Relaxed crystal structures

V9S16 (Pm), relaxed in r2SCAN:
{"group": "Pm", "cell": {"a": 6.923, "b": 6.717, "c": 9.675, "beta": 91.45}, "sites": [["V", "1b", 0.25, 0.5, 0.125], ["V", "1a", 0.2651, 0, 0.1336], ["V", "1a", 0.7605, 0, 0.1348], ["V", "2c", 1.0107, 0.2294, 0.8315], ["V", "1b", 0.716, 0.5, 0.6033], ["V", "1b", 0.271, 0.5, 0.6312], ["V", "2c", 0.5202, 0.2326, 0.3532], ["S", "1a", 0.2558, 0, 0.8678], ["S", "1a", 0.7701, 0, 0.8731], ["S", "2c", 1.0156, 0.2473, 0.1007], ["S", "1b", 0.7526, 0.5, 0.3665], ["S", "1b", 0.2829, 0.5, 0.3704], ["S", "2c", 0.5046, 0.2464, 0.6108], ["S", "1a", 0.2636, 0, 0.3676], ["S", "1a", 0.7709, 0, 0.3731], ["S", "2c", 0.0055, 0.2601, 0.6054], ["S", "1b", 0.7822, 0.5, 0.8475], ["S", "1b", 0.2433, 0.5, 0.8692], ["S", "2c", 0.5104, 0.2471, 0.1108]]}

V5S8 (C2/m), relaxed in PBEsol:
{"group": "C2/m", "cell": {"a": 11.123, "b": 6.513, "c": 7.991, "beta": 135.85}, "sites": [["V", "2a", 0, 0, 0], ["V", "4i", 0.2347, 0, 0.511], ["V", "4h", 0, 0.2059, 0.5], ["S", "4i", 0.3061, 0, 0.2883], ["S", "4i", 0.7722, 0, 0.2111], ["S", "8j", 0.0344, 0.2509, 0.2436]]}

V5S8 (C2/m), relaxed in r2SCAN:
{"group": "C2/m", "cell": {"a": 13.11, "b": 3.362, "c": 11.875, "beta": 117.98}, "sites": [["V", "2a", 0, 0, 0], ["V", "4i", 0.2566, 0, 0.1112], ["V", "4i", 0.7505, 0, 0.3913], ["S", "4i", 0.1198, 0, 0.8924], ["S", "4i", 0.6309, 0, 0.145], ["S", "4i", 0.1233, 0, 0.3965], ["S", "4i", 0.6486, 0, 0.6589]]}

V3S4 (C2/m), relaxed in r2SCAN:
{"group": "C2/m", "cell": {"a": 13.036, "b": 3.401, "c": 6.013, "beta": 119.3}, "sites": [["V", "2a", 0, 0, 0], ["V", "4i", 0.2596, 0, 0.2272], ["S", "4i", 0.1164, 0, 0.7871], ["S", "4i", 0.6355, 0, 0.2943]]}

V5S6 (C2/m), relaxed in r2SCAN:
{"group": "C2/m", "cell": {"a": 13.04, "b": 3.442, "c": 8.367, "beta": 105.19}, "sites": [["V", "2a", 0, 0, 0], ["V", "4i", 0.6535, 0, 0.3268], ["V", "4i", 0.8333, 0, 0.1814], ["S", "4i", 0.3582, 0, 0.976], ["S", "4i", 0.7029, 0, 0.6335], ["S", "4i", 0.0229, 0, 0.3014]]}

V11S16 (P-1), relaxed in r2SCAN:
{"group": "P-1", "cell": {"a": 6.682, "b": 6.781, "c": 11.927, "alpha": 90.18, "beta": 117.66, "gamma": 75.94}, "sites": [["V", "1a", 0, 0, 0], ["V", "1c", 0, 0.5, 0], ["V", "1b", 0, 0, 0.5], ["V", "2i", 0.5164, 0.88, 0.1137], ["V", "2i", 0.5189, 0.3756, 0.1166], ["V", "2i", 0.5223, 0.8376, 0.6227], ["V", "2i", 0.5016, 0.3864, 0.6083], ["S", "2i", 0.2333, 0.9363, 0.8926], ["S", "2i", 0.2371, 0.435, 0.8942], ["S", "2i", 0.2558, 0.9361, 0.4012], ["S", "2i", 0.2288, 0.451, 0.3922], ["S", "2i", 0.2615, 0.1902, 0.1438], ["S", "2i", 0.2709, 0.6858, 0.149], ["S", "2i", 0.2936, 0.1615, 0.6508], ["S", "2i", 0.2587, 0.6804, 0.6459]]}

V13S16 (P-1), relaxed in r2SCAN:
{"group": "P-1", "cell": {"a": 6.734, "b": 6.915, "c": 12.101, "alpha": 90.36, "beta": 117.77, "gamma": 75}, "sites": [["V", "1a", 0, 0, 0], ["V", "2i", -0.0014, 0.2609, 0.2553], ["V", "2i", 0.0166, 0.7321, 0.2581], ["V", "2i", 0.5079, 0.6275, 0.8706], ["V", "2i", 0.5024, 0.1182, 0.8596], ["V", "2i", 0.5169, 0.6304, 0.3647], ["V", "2i", 0.5282, 0.1028, 0.3677], ["S", "2i", 0.2452, 0.6886, 0.6474], ["S", "2i", 0.2241, 0.1971, 0.6395], ["S", "2i", 0.2425, 0.6848, 0.144], ["S", "2i", 0.2427, 0.1925, 0.1477], ["S", "2i", 0.2533, 0.9394, 0.8954], ["S", "2i", 0.2651, 0.4328, 0.8944], ["S", "2i", 0.2621, 0.9337, 0.3963], ["S", "2i", 0.2833, 0.4253, 0.4002]]}

V5S8 (C2/m), relaxed in r2SCAN:
{"group": "C2/m", "cell": {"a": 17.495, "b": 3.445, "c": 8.508, "beta": 103.76}, "sites": [["V", "2d", 0, 0.5, 0.5], ["V", "4i", 0.1492, 0, 0.4836], ["V", "4i", 0.2118, 0, 0.8549], ["S", "4i", 0.0739, 0, 0.6685], ["S", "4i", 0.7384, 0, 0.6558], ["S", "4i", 0.6625, 0, -0.006], ["S", "4i", 0.5853, 0, 0.3178]]}

V5S8 (P3m1), relaxed in r2SCAN:
{"group": "P3m1", "cell": {"a": 6.724, "c": 5.769}, "sites": [["V", "1a", 0, 0, 0], ["V", "1a", 0, 0, 0.4894], ["V", "3d", 0.5131, 0.4869, 0.4948], ["S", "3d", 0.166, 0.834, 0.2516], ["S", "3d", 0.8327, 0.1673, 0.7462], ["S", "1c", "2/3", "1/3", 0.237], ["S", "1b", "1/3", "2/3", 0.6942]]}

V5S8 (P63/mmc), relaxed in r2SCAN:
{"group": "P6_3/mmc", "cell": {"a": 6.421, "c": 11.954}, "sites": [["V", "2a", 0, 0, 0], ["V", "2b", 0, 0, 0.25], ["V", "6h", 0.4922, -0.0156, 0.25], ["S", "4f", "1/3", "2/3", 0.1249], ["S", "12k", 0.8334, 0.6668, 0.1289]]}
